Relaxed point defects in CaY2O4 (Fd-3m)

Each is one defect in a periodic cell, named by the atoms that it adds and removes. Nearby atoms may have rearranged, and its site needn't be the most stable one. Unless it was free, the lattice is the bulk crystal's, which may come from another functional.

One O vacancy (Ca8O31Y16, charge +2), relaxed in HSE06:
55
Lattice="0 0 9.5997 0 -9.5997 0 9.5997 0 0" pbc="T T T"
Y 4.807 -9.593 0.004
Y 0.008 -4.794 0.005
O 7.148 -9.456 0.141
O 0.145 -2.454 0.142
O 4.933 -7.314 0.199
O 2.287 -4.669 0.199
Ca 0.719 -8.882 0.715
Ca 5.997 -3.603 1.182
O 4.932 -9.4 2.283
O 7.151 -7.318 2.281
O 0.201 -4.668 2.284
O 2.283 -2.449 2.28
Y 5.054 -7.169 2.429
Y 2.432 -4.546 2.43
Y 9.558 -2.404 2.413
Y 7.195 -0.044 2.412
O 4.623 -4.979 2.505
O 7.316 -2.286 2.523
O 9.448 -0.153 2.546
Ca 8.473 -5.976 3.621
Ca 3.625 -1.128 3.621
O 4.622 -7.093 4.619
O 2.507 -4.98 4.618
O 9.472 -2.263 4.675
O 7.338 -0.129 4.676
Y 0.008 -9.593 4.803
Y 4.81 -4.793 4.805
Y 7.194 -2.408 4.797
O 2.287 -9.399 4.928
O 0.2 -7.314 4.929
O 7.058 -4.691 4.906
O 4.91 -2.544 4.907
Y 2.432 -7.168 5.052
Ca 5.998 -8.415 5.995
Ca 1.186 -3.603 5.995
O 7.043 -2.558 7.04
O 0.144 -9.458 7.144
O 2.284 -7.317 7.149
O 4.91 -4.691 7.054
Y 9.559 -7.187 7.192
Y 7.193 -4.8 7.19
Y 4.801 -2.409 7.189
Y 2.415 -0.043 7.192
O 7.317 -7.074 7.313
O 9.472 -4.924 7.335
O 2.527 -2.284 7.313
O 4.679 -0.13 7.334
Ca 8.333 -1.269 8.33
Ca 3.626 -5.977 8.47
O 9.448 -7.051 9.445
O 2.55 -0.154 9.443
O 7.339 -4.923 9.469
O 4.679 -2.263 9.468
Y 7.195 -7.186 9.555
Y 2.416 -2.406 9.555

One O vacancy (Ca8O31Y16, charge +1, atomic moments summing to 0.4 μB), loosely relaxed in HSE06:
55
Lattice="0 0 9.5997 0 -9.5997 0 9.5997 0 0" pbc="T T T"
Y 4.787 -9.595 0.002
Y 0.007 -4.815 0.004
O 7.065 -9.474 0.124
O 0.126 -2.536 0.124
O 4.929 -7.32 0.167
O 2.282 -4.672 0.167
Ca 1.095 -8.508 1.09
Ca 5.997 -3.604 1.181
O 4.929 -9.431 2.278
O 7.096 -7.325 2.273
O 0.17 -4.671 2.279
O 2.277 -2.503 2.271
Y 4.936 -7.183 2.415
Y 2.418 -4.663 2.415
Y 9.571 -2.403 2.388
Y 7.198 -0.029 2.389
O 4.65 -4.952 2.52
O 7.319 -2.282 2.52
O 9.46 -0.142 2.509
Ca 8.44 -5.99 3.609
Ca 3.612 -1.16 3.608
O 4.65 -7.078 4.645
O 2.523 -4.953 4.645
O 9.474 -2.266 4.656
O 7.334 -0.128 4.657
Y 0.006 -9.594 4.783
Y 4.81 -4.793 4.806
Y 7.201 -2.4 4.799
O 2.282 -9.431 4.925
O 0.169 -7.319 4.928
Y 2.418 -7.182 4.935
O 7.069 -4.678 4.919
O 4.922 -2.533 4.919
Ca 5.997 -8.416 5.994
Ca 1.184 -3.605 5.994
O 0.126 -9.475 7.062
O 2.277 -7.327 7.095
O 4.923 -4.679 7.065
O 7.064 -2.538 7.06
Y 9.572 -7.21 7.196
Y 7.201 -4.8 7.197
Y 4.802 -2.401 7.197
Y 2.392 -0.03 7.194
O 7.32 -7.079 7.316
O 9.474 -4.942 7.332
O 2.523 -2.283 7.315
O 4.661 -0.129 7.33
Ca 3.612 -5.99 8.438
Ca 8.383 -1.217 8.38
O 9.46 -7.089 9.457
O 7.335 -4.941 9.47
O 4.661 -2.267 9.469
O 2.512 -0.143 9.454
Y 7.198 -7.209 9.569
Y 2.392 -2.404 9.568

One O vacancy (Ca8O31Y16), loosely relaxed in HSE06:
55
Lattice="0 0 9.5997 0 -9.5997 0 9.5997 0 0" pbc="T T T"
Y 4.796 -9.598 0
Y 0.004 -4.806 0.001
O 7.075 -9.477 0.121
O 4.961 -7.33 0.136
O 2.272 -4.641 0.135
O 0.124 -2.527 0.121
Ca 1.159 -8.445 1.153
Ca 5.998 -3.603 1.192
O 4.961 -9.463 2.268
O 7.092 -7.327 2.271
O 0.138 -4.639 2.27
O 2.276 -2.508 2.268
Y 4.856 -7.203 2.395
Y 2.397 -4.742 2.397
Y 9.59 -2.39 2.39
Y 7.21 -0.01 2.392
O 4.657 -4.944 2.518
O 7.324 -2.277 2.521
O 9.462 -0.138 2.525
Ca 8.45 -6.007 3.591
Ca 3.594 -1.148 3.59
O 4.658 -7.079 4.653
O 2.522 -4.944 4.654
O 9.47 -2.271 4.666
O 7.33 -0.132 4.667
Y 0.004 -9.597 4.792
Y 4.798 -4.804 4.794
Y 7.196 -2.405 4.792
Y 2.397 -7.201 4.856
O 7.071 -4.682 4.915
O 4.919 -2.532 4.915
O 2.272 -9.463 4.957
O 0.139 -7.328 4.959
Ca 5.998 -8.406 5.995
Ca 1.194 -3.602 5.996
O 0.124 -9.477 7.071
O 2.276 -7.331 7.09
O 4.919 -4.683 7.066
O 7.063 -2.539 7.059
Y 9.59 -7.208 7.209
Y 7.196 -4.806 7.192
Y 4.795 -2.407 7.192
Y 2.395 -0.011 7.206
O 7.324 -7.077 7.321
O 9.47 -4.932 7.327
O 2.525 -2.279 7.319
O 4.672 -0.134 7.326
Ca 3.594 -6.008 8.45
Ca 8.39 -1.211 8.387
O 9.462 -7.072 9.46
O 7.33 -4.93 9.465
O 4.672 -2.272 9.464
O 2.527 -0.141 9.457
Y 7.209 -7.206 9.588
Y 2.395 -2.392 9.587
